Relaxed crystal structures

Ta2Nb6O (I4/mmm), relaxed in r2SCAN:
{"group": "I4/mmm", "cell": {"a": 6.55, "c": 7.078}, "sites": [["O", "2a", 0, 0, 0], ["Nb", "4e", 0, 0, 0.2887], ["Nb", "8h", 0.2428, 0.2428, 0], ["Ta", "4d", 0, 0.5, 0.25]]}

Ta5Ir3O (P63/mcm), relaxed in r2SCAN:
{"group": "P6_3/mcm", "cell": {"a": 7.872, "c": 5.111}, "sites": [["Ta", "4d", "1/3", "2/3", 0], ["Ta", "6g", 0.2456, 0, 0.25], ["Ir", "6g", 0.5938, 0, 0.25], ["O", "2b", 0, 0, 0]]}

TaNb9O (P4/mmm), relaxed in r2SCAN:
{"group": "P4/mmm", "cell": {"a": 3.265, "c": 17.391}, "sites": [["Ta", "1a", 0, 0, 0], ["O", "1c", 0.5, 0.5, 0], ["Nb", "2h", 0.5, 0.5, 0.1199], ["Nb", "2g", 0, 0, 0.2108], ["Nb", "2h", 0.5, 0.5, 0.3062], ["Nb", "2g", 0, 0, 0.4048], ["Nb", "1d", 0.5, 0.5, 0.5]]}

Ti6Ta2O (I4/mmm), relaxed in r2SCAN:
{"group": "I4/mmm", "cell": {"a": 6.483, "c": 6.803}, "sites": [["O", "2a", 0, 0, 0], ["Ti", "4e", 0, 0, 0.2955], ["Ti", "8h", 0.2261, 0.2261, 0], ["Ta", "4d", 0, 0.5, 0.25]]}

Ti2Ta8O (C2/m), relaxed in r2SCAN:
{"group": "C2/m", "cell": {"a": 4.795, "b": 3.199, "c": 23.631, "beta": 90.26}, "sites": [["O", "2a", 0, 0, 0], ["Ti", "4i", 0.6717, 0, 0.0544], ["Ta", "4i", 0.2329, 0, 0.1514], ["Ta", "4i", 0.744, 0, 0.2509], ["Ta", "4i", 0.248, 0, 0.3504], ["Ta", "4i", 0.7491, 0, 0.4501]]}

Ba3Bi4O12 (Im-3), relaxed in PBEsol:
{"group": "Im-3", "cell": {"a": 8.541}, "sites": [["Ba", "6b", 0, 0.5, 0.5], ["Bi", "8c", 0.25, 0.25, 0.25], ["O", "24g", 0, 0.2746, 0.2502]]}

Ba3Bi3TaO12 (R-3m), relaxed in r2SCAN:
{"group": "R-3m", "cell": {"a": 11.924, "c": 7.428}, "sites": [["Ba", "9d", 0.5, 0, 0.5], ["Bi", "9e", 0.5, 0, 0], ["Ta", "3a", 0, 0, 0], ["O", "18g", 0.2615, 0, 0.5], ["O", "18h", 0.0812, 0.9188, 0.1471]]}

TaV7O (I-4m2), relaxed in PBEsol:
{"group": "I-4m2", "cell": {"a": 5.969, "c": 6.431}, "sites": [["O", "2a", 0, 0, 0], ["V", "4e", 0, 0, 0.294], ["V", "8g", 0.2426, 0.2426, 0], ["Ta", "2c", 0, 0.5, 0.25], ["V", "2d", 0, 0.5, 0.75]]}

TaNb8O (Immm), relaxed in r2SCAN:
{"group": "Immm", "cell": {"a": 9.958, "b": 3.27, "c": 10.372}, "sites": [["O", "2a", 0, 0, 0], ["Ta", "2c", 0.5, 0.5, 0], ["Nb", "4i", 0, 0, 0.1994], ["Nb", "4f", 0.1651, 0.5, 0], ["Nb", "8m", 0.33, 0, 0.1615]]}

TaNb8O (Fmmm), relaxed in r2SCAN:
{"group": "Fmmm", "cell": {"a": 4.614, "b": 14.064, "c": 10.397}, "sites": [["O", "4a", 0, 0, 0], ["Ta", "4b", 0, 0, 0.5], ["Nb", "8h", 0, 0.162, 0], ["Nb", "8i", 0, 0, 0.197], ["Nb", "16m", 0, 0.3297, 0.1638]]}

Ti4Ta5O (Immm), relaxed in r2SCAN:
{"group": "Immm", "cell": {"a": 10.018, "b": 3.147, "c": 10.273}, "sites": [["O", "2a", 0, 0, 0], ["Ta", "2c", 0.5, 0.5, 0], ["Ti", "4i", 0, 0, 0.1943], ["Ti", "4f", 0.152, 0.5, 0], ["Ta", "8m", 0.3278, 0, 0.1604]]}

BaNb3O6 (P-62m), relaxed in PBEsol:
{"group": "P-62m", "cell": {"a": 5.086, "c": 6.561}, "sites": [["Ba", "1a", 0, 0, 0], ["Nb", "3g", 0.6625, 0, 0.5], ["O", "6i", 0.3308, 0, 0.3115]]}

BaTa4O8 (P-6m2), relaxed in r2SCAN:
{"group": "P-6m2", "cell": {"a": 5.875, "c": 6.731}, "sites": [["Ba", "1a", 0, 0, 0], ["Ta", "1f", "2/3", "1/3", 0.5], ["Ta", "3k", 0.1702, 0.8298, 0.5], ["O", "2h", "1/3", "2/3", 0.3172], ["O", "6n", 0.8362, 0.1638, 0.3169]]}

BaTa3S7 (P-6), relaxed in PBEsol:
{"group": "P-6", "cell": {"a": 5.665, "c": 8.502}, "sites": [["Ba", "1a", 0, 0, 0], ["S", "1c", "1/3", "2/3", 0], ["Ta", "3k", 0.669, 0.0029, 0.5], ["S", "6l", 0.3339, -0.0035, 0.3157]]}
